Relaxed surfaces of Ta3Pd2 (I4/mmm)

Miller indices refer to the conventional cell with roughly a = 3.3 Å, c = 15.5 Å. A slab's termination, or an adsorbate's site, needn't be the most stable one. Unless it was free, the lattice is the bulk crystal's, which may come from another functional.

A (001) slab (2 Pd and 3 Ta atoms), relaxed in RPBE:
5
Lattice="3.3226 0 0 0 3.3226 0 0 0 21.1067" pbc="T T F"
Pd 0 0 7.443
Ta 1.661 1.661 8.959
Ta 0 0 10.553
Ta 1.661 1.661 12.148
Pd 0 0 13.664

A (001) slab with O added as an adsorbate (1 O, 8 Pd and 12 Ta atoms), relaxed in RPBE with the first 12 atoms held:
21
Lattice="6.6452 0 0 0 6.6452 0 0 0 21.1067" pbc="T T F"
Pd 0 0 6.193
Pd 3.323 0 6.193
Pd 0 3.323 6.193
Pd 3.323 3.323 6.193
Ta 1.661 1.661 7.709
Ta 4.984 1.661 7.709
Ta 1.661 4.984 7.709
Ta 4.984 4.984 7.709
Ta 0 0 9.303
Ta 3.323 0 9.303
Ta 0 3.323 9.303
Ta 3.323 3.323 9.303
Ta 4.984 1.661 10.898
Ta 1.661 4.984 10.898
Ta 4.984 4.984 10.896
Ta 1.661 1.661 11.177
Pd 3.412 3.412 12.407
Pd 6.556 3.412 12.407
Pd 3.412 6.556 12.407
Pd 6.556 6.556 12.407
O 1.663 1.663 13.065

A (001) slab with O added as an adsorbate (1 O, 8 Pd and 12 Ta atoms), relaxed in RPBE with the first 12 atoms held:
21
Lattice="6.6452 0 0 0 6.6452 0 0 0 21.1067" pbc="T T F"
Pd 0 0 6.193
Pd 3.323 0 6.193
Pd 0 3.323 6.193
Pd 3.323 3.323 6.193
Ta 1.661 1.661 7.709
Ta 4.984 1.661 7.709
Ta 1.661 4.984 7.709
Ta 4.984 4.984 7.709
Ta 0 0 9.303
Ta 3.323 0 9.303
Ta 0 3.323 9.303
Ta 3.323 3.323 9.303
Ta 4.984 1.664 10.87
Ta 4.984 4.981 10.87
Ta 1.661 1.53 11.045
Ta 1.661 5.115 11.045
O 1.661 0 12.435
Pd 3.354 3.323 12.382
Pd 6.613 3.323 12.382
Pd 3.721 0 12.571
Pd 6.247 0 12.571
